Relaxed structures: I-42d MgGeP2(001) on P63/mmc MoSe2(0001)

3 cells of MgGeP2(001) on 10 of MoSe2(0001), with [010] along [1-100]; the film is strained by −0.2% and −4.0% in the plane and +2.9% along its normal. The learned potential PET-MAD placed the film on the substrate, for up to three pairs of terminations. DFT then relaxed up to 6 Å on each side of the interface, with the rest of the substrate held and the rest of the film rigid, and the same atoms of each slab alone.

The interface (21 Ge, 21 Mg, 40 Mo, 42 P and 80 Se atoms), relaxed in r2SCAN+rVV10:
204
Lattice="0 5.733 0 -16.5498 0 0 0 0 57.6" pbc="T T F"
Se -14.89 0.955 6.823
Se -11.58 0.955 6.823
Se -8.27 0.955 6.823
Se -4.96 0.955 6.823
Se -1.65 0.955 6.823
Se -16.545 3.822 6.823
Se -13.235 3.822 6.823
Se -9.925 3.822 6.823
Se -6.615 3.822 6.823
Se -3.305 3.822 6.823
Mo -16.547 1.91 8.477
Mo -13.237 1.91 8.477
Mo -9.927 1.91 8.477
Mo -6.617 1.91 8.477
Mo -3.307 1.91 8.477
Mo -14.892 4.777 8.477
Mo -11.582 4.777 8.477
Mo -8.272 4.777 8.477
Mo -4.962 4.777 8.477
Mo -1.652 4.777 8.477
Se -14.892 0.954 10.126
Se -11.582 0.954 10.126
Se -8.273 0.954 10.126
Se -4.963 0.954 10.126
Se -1.653 0.954 10.126
Se -16.547 3.821 10.126
Se -13.237 3.821 10.126
Se -9.928 3.821 10.126
Se -6.617 3.821 10.126
Se -3.308 3.821 10.126
Se -13.24 1.911 13.411
Se -9.93 1.911 13.411
Se -6.62 1.911 13.411
Se -3.31 1.911 13.411
Se 0 1.911 13.411
Se -14.895 4.777 13.411
Se -11.585 4.777 13.411
Se -8.275 4.777 13.411
Se -4.965 4.777 13.411
Se -1.655 4.777 13.411
Mo -14.895 0.956 15.07
Mo -11.585 0.956 15.07
Mo -8.275 0.956 15.07
Mo -4.965 0.956 15.07
Mo -1.655 0.956 15.07
Mo -13.24 3.822 15.07
Mo -9.93 3.822 15.07
Mo -6.62 3.822 15.07
Mo -3.31 3.822 15.07
Mo 0 3.822 15.07
Se -13.24 1.911 16.73
Se -9.93 1.911 16.73
Se -6.62 1.911 16.73
Se -3.31 1.911 16.73
Se 0 1.911 16.73
Se -14.895 4.777 16.73
Se -11.585 4.777 16.73
Se -8.275 4.777 16.73
Se -4.965 4.777 16.73
Se -1.655 4.777 16.73
Se -14.895 0.956 19.974
Se -11.585 0.956 19.974
Se -8.275 0.956 19.974
Se -4.965 0.956 19.974
Se -1.655 0.956 19.974
Se -13.24 3.822 19.974
Se -9.93 3.822 19.974
Se -6.62 3.822 19.974
Se -3.31 3.822 19.974
Se 0 3.822 19.974
Mo -13.24 1.911 21.633
Mo -9.93 1.911 21.633
Mo -6.62 1.911 21.633
Mo -3.31 1.911 21.633
Mo 0 1.911 21.633
Mo -14.895 4.777 21.633
Mo -11.585 4.777 21.633
Mo -8.275 4.777 21.633
Mo -4.965 4.777 21.633
Mo -1.655 4.777 21.633
Se -14.895 0.956 23.292
Se -11.585 0.956 23.292
Se -8.275 0.956 23.292
Se -4.965 0.956 23.292
Se -1.655 0.956 23.292
Se -13.24 3.822 23.292
Se -9.93 3.822 23.292
Se -6.62 3.822 23.292
Se -3.31 3.822 23.292
Se 0 3.822 23.292
Se -13.253 1.876 26.514
Se -9.94 1.891 26.513
Se -6.637 1.885 26.527
Se -3.321 1.889 26.516
Se -0.006 1.894 26.519
Se -14.905 4.768 26.505
Se -11.595 4.762 26.507
Se -8.289 4.771 26.51
Se -4.983 4.767 26.517
Se -1.661 4.77 26.511
Mo -13.255 3.791 28.147
Mo -14.906 0.933 28.183
Mo -11.592 0.938 28.175
Mo -8.297 0.936 28.185
Mo -4.974 0.943 28.187
Mo -1.663 0.944 28.176
Mo -9.935 3.808 28.161
Mo -6.65 3.802 28.163
Mo -3.313 3.804 28.159
Mo -0.005 3.814 28.163
Se -9.949 1.907 29.825
Se -3.308 1.906 29.833
Se -0.007 1.911 29.83
Se -11.61 4.743 29.799
Se -4.985 4.743 29.785
Se -14.889 4.753 29.816
Se -8.292 4.759 29.844
Se -1.665 4.757 29.833
Se -13.247 1.885 29.854
Se -6.646 1.894 29.856
P -10.586 0.001 32.448
P -16.327 5.671 32.529
P -4.719 0.038 32.56
Mg -7.102 1.135 32.997
Mg -12.857 1.294 32.989
Mg -2.022 1.26 33.119
Ge -15.381 3.604 33.154
Ge -9.792 3.66 33.207
Ge -4.177 3.643 33.373
P -14.895 0.193 34.168
P -9.275 0.265 34.191
P -3.786 0.157 34.547
P -6.148 2.94 34.453
P -0.62 2.884 34.473
P -11.659 2.959 34.46
Mg -13.431 4.28 35.63
Mg -7.927 4.265 35.631
Mg -2.264 4.221 35.745
Ge -10.604 1.432 35.839
Ge -16.102 1.394 35.858
Ge -5.156 1.458 35.938
P -12.025 0.088 37.111
P -6.544 0.08 37.147
P -0.956 0.102 37.173
P -14.708 2.694 37.156
P -9.2 2.696 37.166
P -3.684 2.703 37.196
Ge -13.353 1.411 38.533
Ge -7.836 1.411 38.533
Ge -2.32 1.411 38.533
Mg -16.109 4.276 38.524
Mg -10.592 4.276 38.524
Mg -5.075 4.276 38.524
P -12.121 2.836 39.891
P -6.605 2.836 39.891
P -1.088 2.836 39.891
P -14.579 5.715 39.893
P -9.062 5.715 39.893
P -3.546 5.715 39.893
Ge -13.351 4.273 41.242
Ge -7.834 4.273 41.242
Ge -2.317 4.273 41.242
Mg -16.109 1.409 41.271
Mg -10.593 1.409 41.271
Mg -5.076 1.409 41.271
P -14.726 3.02 42.618
P -9.209 3.02 42.618
P -3.692 3.02 42.618
P -11.979 5.533 42.616
P -6.462 5.533 42.616
P -0.946 5.533 42.616
Mg -13.35 1.41 43.974
Mg -7.834 1.41 43.974
Mg -2.317 1.41 43.974
Ge -16.111 4.277 43.982
Ge -10.595 4.277 43.982
Ge -5.078 4.277 43.982
P -11.832 2.839 45.321
P -6.316 2.839 45.321
P -0.799 2.839 45.321
P -14.833 5.672 45.363
P -9.317 5.672 45.363
P -3.8 5.672 45.363
Ge -16.093 1.424 46.638
Ge -10.576 1.424 46.638
Ge -5.06 1.424 46.638
Mg -13.365 4.173 46.795
Mg -7.848 4.173 46.795
Mg -2.332 4.173 46.795
P -11.917 0.13 47.996
P -6.401 0.13 47.996
P -0.884 0.13 47.996
P -14.87 2.679 48.213
P -9.354 2.679 48.213
P -3.837 2.679 48.213
Ge -13.666 0.958 49.196
Ge -8.149 0.958 49.196
Ge -2.632 0.958 49.196
Mg -16.081 4.537 49.672
Mg -10.564 4.537 49.672
Mg -5.047 4.537 49.672
P -13.956 5.261 50.804
P -8.44 5.261 50.804
P -2.923 5.261 50.804

The strained slab of I-42d MgGeP2(001) alone (21 Ge, 21 Mg and 42 P atoms), relaxed in r2SCAN+rVV10:
84
Lattice="0 5.733 0 -16.5498 0 0 0 0 32" pbc="T T F"
P -15.976 0.029 6.784
P -10.456 0.03 6.784
P -4.935 0.028 6.784
Ge -15.287 3.659 7.64
Ge -9.77 3.66 7.643
Ge -4.251 3.658 7.644
Mg -12.673 1.079 7.653
Mg -7.154 1.075 7.651
Mg -1.643 1.08 7.651
P -14.849 0.226 8.662
P -9.33 0.226 8.663
P -3.814 0.224 8.666
P -11.652 2.979 8.901
P -6.136 2.977 8.899
P -0.619 2.977 8.9
Mg -13.44 4.256 10.075
Mg -7.922 4.255 10.074
Mg -2.403 4.255 10.076
Ge -16.136 1.443 10.283
Ge -10.62 1.444 10.284
Ge -5.104 1.444 10.284
P -12.032 0.09 11.536
P -6.516 0.089 11.536
P -0.999 0.09 11.536
P -14.717 2.69 11.591
P -9.2 2.69 11.591
P -3.683 2.69 11.591
Ge -13.348 1.413 12.939
Ge -7.832 1.413 12.939
Ge -2.315 1.413 12.939
Mg -16.104 4.279 12.93
Mg -10.588 4.279 12.93
Mg -5.071 4.279 12.93
P -12.117 2.839 14.297
P -6.6 2.839 14.297
P -1.084 2.839 14.297
P -14.574 5.718 14.299
P -9.058 5.718 14.299
P -3.541 5.718 14.299
Ge -13.346 4.276 15.648
Ge -7.83 4.276 15.648
Ge -2.313 4.276 15.648
Mg -16.105 1.412 15.677
Mg -10.588 1.412 15.677
Mg -5.072 1.412 15.677
P -14.721 3.022 17.024
P -9.204 3.022 17.024
P -3.688 3.022 17.024
P -11.974 5.535 17.022
P -6.458 5.535 17.022
P -0.941 5.535 17.022
Mg -13.346 1.412 18.38
Mg -7.829 1.412 18.38
Mg -2.313 1.412 18.38
Ge -16.107 4.28 18.389
Ge -10.59 4.28 18.389
Ge -5.074 4.28 18.389
P -11.828 2.842 19.727
P -6.311 2.842 19.727
P -0.795 2.842 19.727
P -14.829 5.675 19.77
P -9.312 5.675 19.77
P -3.796 5.675 19.77
Ge -16.089 1.427 21.044
Ge -10.572 1.427 21.044
Ge -5.055 1.427 21.044
Mg -13.361 4.175 21.201
Mg -7.844 4.175 21.201
Mg -2.327 4.175 21.201
P -11.913 0.132 22.402
P -6.396 0.132 22.402
P -0.879 0.132 22.402
P -14.866 2.681 22.619
P -9.35 2.681 22.619
P -3.833 2.681 22.619
Ge -13.661 0.961 23.602
Ge -8.145 0.961 23.602
Ge -2.628 0.961 23.602
Mg -16.076 4.54 24.078
Mg -10.56 4.54 24.078
Mg -5.043 4.54 24.078
P -13.952 5.264 25.21
P -8.435 5.264 25.21
P -2.918 5.264 25.21
